Relaxed crystal structures

PdInO2 (R-3m), relaxed in r2SCAN:
{"group": "R-3m", "cell": {"a": 3.222, "c": 18.672}, "sites": [["Pd", "3a", 0, 0, 0], ["In", "3b", 0, 0, 0.5], ["O", "6c", 0, 0, 0.1081]]}

NaPd2In (I4/mmm), relaxed in r2SCAN:
{"group": "I4/mmm", "cell": {"a": 4.352, "c": 7.208}, "sites": [["In", "2a", 0, 0, 0], ["Na", "2b", 0, 0, 0.5], ["Pd", "4d", 0, 0.5, 0.25]]}

NaPt2In (I4/mmm), relaxed in r2SCAN:
{"group": "I4/mmm", "cell": {"a": 4.206, "c": 7.618}, "sites": [["In", "2a", 0, 0, 0], ["Na", "2b", 0, 0, 0.5], ["Pt", "4d", 0, 0.5, 0.25]]}

NaPd2In (I4/mmm), relaxed in PBEsol:
{"group": "I4/mmm", "cell": {"a": 4.296, "c": 7.253}, "sites": [["In", "2a", 0, 0, 0], ["Na", "2b", 0, 0, 0.5], ["Pd", "4d", 0, 0.5, 0.25]]}
